Relaxed surfaces of K3WO5 (P4/nmm)

Miller indices refer to the conventional cell with roughly a = 8.1 Å, c = 5.6 Å. A slab's termination, or an adsorbate's site, needn't be the most stable one. Unless it was free, the lattice is the bulk crystal's, which may come from another functional.

A (101) slab (24 K, 40 O and 8 W atoms), relaxed in r2SCAN with the first 28 atoms held:
72
Lattice="8.0887 0 0 0 19.6876 0 0 0 24.7797" pbc="T T F"
O 6.067 4.517 10.745
O 6.067 14.361 10.745
O 6.067 8 11.213
W 6.067 9.781 11.237
O 6.067 17.844 11.213
W 6.067 19.625 11.237
K 2.022 0.146 11.538
K 2.022 9.99 11.538
O 4.617 0.527 12.088
O 7.516 0.527 12.088
O 4.617 10.371 12.088
O 7.516 10.371 12.088
K 0 3.197 12.39
K 4.044 3.197 12.39
K 0 13.041 12.39
K 4.044 13.041 12.39
O 0.573 5.868 12.692
O 3.471 5.868 12.692
O 0.573 15.711 12.692
O 3.471 15.711 12.692
K 6.067 6.249 13.241
K 6.067 16.093 13.241
W 2.022 6.458 13.542
W 2.022 16.301 13.542
O 2.022 8.238 13.567
O 2.022 18.082 13.567
O 2.022 1.877 14.035
O 2.022 11.721 14.035
O 0.691 2.846 8.013
O 0.691 12.69 8.013
K 3.718 0.167 8.161
O 3.616 2.762 8.159
K 3.718 10.011 8.161
O 3.616 12.605 8.159
K 6.269 2.986 8.681
K 6.269 12.83 8.681
W 2.112 3.362 8.928
W 2.112 13.206 8.928
O 2.127 5.138 9.053
O 2.127 14.982 9.053
O 5.988 0.525 9.559
O 5.988 10.368 9.559
O 2.332 8.363 9.663
O 2.332 18.206 9.663
K 0.202 6.624 10.126
K 0.202 16.468 10.126
K 4.122 6.417 10.185
K 4.122 16.261 10.185
O 2.02 2.675 10.579
O 2.02 12.519 10.579
O 6.065 3.72 14.201
O 6.065 13.564 14.201
K 0.078 9.821 14.594
K 0.078 19.665 14.594
K 4.246 9.614 14.654
K 4.246 19.458 14.654
O 6.377 7.876 15.117
O 6.377 17.72 15.117
O 1.944 5.87 15.221
O 1.944 15.714 15.221
O 6.171 1.257 15.727
O 6.171 11.101 15.727
W 6.156 3.032 15.852
W 6.156 12.876 15.852
K 2.224 3.408 16.099
K 2.224 13.252 16.099
O 7.661 3.633 16.621
K 7.762 6.228 16.619
O 7.661 13.477 16.621
K 7.762 16.072 16.619
O 4.736 3.549 16.767
O 4.736 13.393 16.767

A (101) slab (24 K, 40 O and 8 W atoms), relaxed in r2SCAN with the first 48 atoms held:
72
Lattice="8.0887 0 0 0 19.6876 0 0 0 24.7797" pbc="T T F"
O 0.691 2.846 6.763
O 0.691 12.69 6.763
K 3.718 0.167 6.911
O 3.616 2.762 6.909
K 3.718 10.011 6.911
O 3.616 12.605 6.909
K 6.269 2.986 7.431
K 6.269 12.83 7.431
W 2.112 3.362 7.678
W 2.112 13.206 7.678
O 2.127 5.138 7.803
O 2.127 14.982 7.803
O 5.988 0.525 8.309
O 5.988 10.368 8.309
O 2.332 8.363 8.413
O 2.332 18.206 8.413
K 4.122 6.417 8.935
K 0.202 6.624 8.876
K 4.122 16.261 8.935
K 0.202 16.468 8.876
O 2.02 2.675 9.329
O 2.02 12.519 9.329
O 6.067 4.517 9.495
O 6.067 14.361 9.495
O 6.067 8 9.963
W 6.067 9.781 9.987
O 6.067 17.844 9.963
W 6.067 19.625 9.987
K 2.022 0.146 10.288
K 2.022 9.99 10.288
O 4.617 0.527 10.838
O 7.516 0.527 10.838
O 4.617 10.371 10.838
O 7.516 10.371 10.838
K 0 3.197 11.14
K 4.044 3.197 11.14
K 0 13.041 11.14
K 4.044 13.041 11.14
O 0.573 5.868 11.442
O 3.471 5.868 11.442
O 0.573 15.711 11.442
O 3.471 15.711 11.442
K 6.067 6.249 11.991
K 6.067 16.093 11.991
W 2.022 6.458 12.292
O 2.022 8.238 12.317
W 2.022 16.301 12.292
O 2.022 18.082 12.317
O 2.186 1.833 12.84
O 2.186 11.677 12.84
O 6.088 3.712 12.947
O 6.088 13.556 12.946
K 4.262 9.62 13.41
K 0.114 9.841 13.353
K 4.262 19.464 13.41
K 0.114 19.685 13.353
O 6.419 7.883 13.86
O 6.419 17.727 13.86
O 1.952 5.87 13.971
O 1.952 15.714 13.971
O 6.182 1.259 14.493
O 6.182 11.103 14.493
W 6.212 3.035 14.601
W 6.213 12.879 14.601
K 2.331 3.433 14.88
K 2.331 13.277 14.88
O 7.756 3.601 15.316
O 7.756 13.445 15.316
K 7.771 6.21 15.366
K 7.771 16.054 15.366
O 4.843 3.609 15.558
O 4.843 13.453 15.558

A (101) slab with H added as an adsorbate (1 H, 24 K, 40 O and 8 W atoms, net moment 1 μB), relaxed in r2SCAN with the first 48 atoms held:
73
Lattice="8.0887 0 0 0 19.6876 0 0 0 24.7797" pbc="T T F"
O 0.691 2.846 6.763
O 0.691 12.69 6.763
K 3.718 0.167 6.911
O 3.616 2.762 6.909
K 3.718 10.011 6.911
O 3.616 12.605 6.909
K 6.269 2.986 7.431
K 6.269 12.83 7.431
W 2.112 3.362 7.678
W 2.112 13.206 7.678
O 2.127 5.138 7.803
O 2.127 14.982 7.803
O 5.988 0.525 8.309
O 5.988 10.368 8.309
O 2.332 8.363 8.413
O 2.332 18.206 8.413
K 4.122 6.417 8.935
K 0.202 6.624 8.876
K 4.122 16.261 8.935
K 0.202 16.468 8.876
O 2.02 2.675 9.329
O 2.02 12.519 9.329
O 6.067 4.517 9.495
O 6.067 14.361 9.495
O 6.067 8 9.963
W 6.067 9.781 9.987
O 6.067 17.844 9.963
W 6.067 19.625 9.987
K 2.022 0.146 10.288
K 2.022 9.99 10.288
O 4.617 0.527 10.838
O 7.516 0.527 10.838
O 4.617 10.371 10.838
O 7.516 10.371 10.838
K 0 3.197 11.14
K 4.044 3.197 11.14
K 0 13.041 11.14
K 4.044 13.041 11.14
O 0.573 5.868 11.442
O 3.471 5.868 11.442
O 0.573 15.711 11.442
O 3.471 15.711 11.442
K 6.067 6.249 11.991
K 6.067 16.093 11.991
W 2.022 6.458 12.292
O 2.022 8.238 12.317
W 2.022 16.301 12.292
O 2.022 18.082 12.317
O 2.195 1.822 12.832
O 2.183 11.676 12.818
O 6.095 3.683 12.947
O 6.082 13.508 12.951
K 0.116 9.812 13.322
K 4.184 9.628 13.356
K 4.249 19.442 13.402
K 0.115 19.681 13.357
O 6.426 17.707 13.863
O 1.955 5.865 13.968
O 6.397 7.902 13.966
O 1.952 15.712 13.971
O 6.149 1.218 14.485
O 6.158 11.049 14.505
W 6.229 2.993 14.594
H 6.24 8.563 14.647
W 6.214 12.828 14.603
K 2.378 3.434 14.88
K 2.349 13.278 14.877
O 7.8 3.511 15.282
K 7.729 6.138 15.306
O 7.769 13.383 15.301
K 7.756 16.009 15.359
O 4.895 3.608 15.577
O 4.862 13.426 15.57

A (101) slab (24 K, 40 O and 8 W atoms), relaxed in HSE06+D4 with the first 48 atoms held:
72
Lattice="8.0887 0 0 0 19.6876 0 0 0 24.7797" pbc="T T F"
O 0.691 2.846 6.763
O 0.691 12.69 6.763
K 3.718 0.167 6.911
O 3.616 2.762 6.909
K 3.718 10.011 6.911
O 3.616 12.605 6.909
K 6.269 2.986 7.431
K 6.269 12.83 7.431
W 2.112 3.362 7.678
W 2.112 13.206 7.678
O 2.127 5.138 7.803
O 2.127 14.982 7.803
O 5.988 0.525 8.309
O 5.988 10.368 8.309
O 2.332 8.363 8.413
O 2.332 18.206 8.413
K 4.122 6.417 8.935
K 0.202 6.624 8.876
K 4.122 16.261 8.935
K 0.202 16.468 8.876
O 2.02 2.675 9.329
O 2.02 12.519 9.329
O 6.067 4.517 9.495
O 6.067 14.361 9.495
O 6.067 8 9.963
W 6.067 9.781 9.987
O 6.067 17.844 9.963
W 6.067 19.625 9.987
K 2.022 0.146 10.288
K 2.022 9.99 10.288
O 4.617 0.527 10.838
O 7.516 0.527 10.838
O 4.617 10.371 10.838
O 7.516 10.371 10.838
K 0 3.197 11.14
K 4.044 3.197 11.14
K 0 13.041 11.14
K 4.044 13.041 11.14
O 0.573 5.868 11.442
O 3.471 5.868 11.442
O 0.573 15.711 11.442
O 3.471 15.711 11.442
K 6.067 6.249 11.991
K 6.067 16.093 11.991
W 2.022 6.458 12.292
O 2.022 8.238 12.317
W 2.022 16.301 12.292
O 2.022 18.082 12.317
O 2.161 1.858 12.865
O 2.161 11.701 12.865
O 6.087 3.72 12.96
O 6.087 13.563 12.96
K 0.114 0.013 13.364
K 4.28 9.636 13.427
K 0.114 9.857 13.364
K 4.28 19.48 13.426
O 6.43 7.894 13.889
O 6.43 17.737 13.889
O 1.953 5.877 13.961
O 1.953 15.721 13.961
O 6.194 1.297 14.511
O 6.194 11.141 14.511
W 6.197 3.065 14.613
W 6.197 12.909 14.613
K 2.3 3.452 14.912
K 2.3 13.296 14.912
O 7.716 3.655 15.34
O 7.716 13.499 15.34
K 7.793 6.252 15.387
K 7.793 16.096 15.387
O 4.811 3.619 15.544
O 4.811 13.463 15.543

A (101) slab with H added as an adsorbate (1 H, 24 K, 40 O and 8 W atoms, net moment 1 μB), relaxed in HSE06+D4 with the first 48 atoms held:
73
Lattice="8.0887 0 0 0 19.6876 0 0 0 24.7797" pbc="T T F"
O 0.691 2.846 6.763
O 0.691 12.69 6.763
K 3.718 0.167 6.911
O 3.616 2.762 6.909
K 3.718 10.011 6.911
O 3.616 12.605 6.909
K 6.269 2.986 7.431
K 6.269 12.83 7.431
W 2.112 3.362 7.678
W 2.112 13.206 7.678
O 2.127 5.138 7.803
O 2.127 14.982 7.803
O 5.988 0.525 8.309
O 5.988 10.368 8.309
O 2.332 8.363 8.413
O 2.332 18.206 8.413
K 4.122 6.417 8.935
K 0.202 6.624 8.876
K 4.122 16.261 8.935
K 0.202 16.468 8.876
O 2.02 2.675 9.329
O 2.02 12.519 9.329
O 6.067 4.517 9.495
O 6.067 14.361 9.495
O 6.067 8 9.963
W 6.067 9.781 9.987
O 6.067 17.844 9.963
W 6.067 19.625 9.987
K 2.022 0.146 10.288
K 2.022 9.99 10.288
O 4.617 0.527 10.838
O 7.516 0.527 10.838
O 4.617 10.371 10.838
O 7.516 10.371 10.838
K 0 3.197 11.14
K 4.044 3.197 11.14
K 0 13.041 11.14
K 4.044 13.041 11.14
O 0.573 5.868 11.442
O 3.471 5.868 11.442
O 0.573 15.711 11.442
O 3.471 15.711 11.442
K 6.067 6.249 11.991
K 6.067 16.093 11.991
W 2.022 6.458 12.292
O 2.022 8.238 12.317
W 2.022 16.301 12.292
O 2.022 18.082 12.317
O 2.161 11.686 12.846
O 2.166 1.842 12.857
O 6.089 3.698 12.955
O 6.081 13.512 12.954
K 0.104 9.812 13.327
K 0.116 0.001 13.364
K 4.181 9.648 13.365
K 4.265 19.459 13.42
O 6.437 17.709 13.894
O 1.958 5.871 13.958
O 6.405 7.9 13.992
O 1.952 15.718 13.961
O 6.167 1.258 14.487
O 6.16 11.08 14.508
W 6.209 3.025 14.6
W 6.198 12.851 14.604
H 6.215 8.537 14.684
K 2.336 3.448 14.913
K 2.32 13.289 14.905
O 7.75 3.574 15.308
K 7.762 6.184 15.337
O 7.732 13.421 15.313
K 7.774 16.037 15.382
O 4.833 13.434 15.547
O 4.85 3.603 15.557
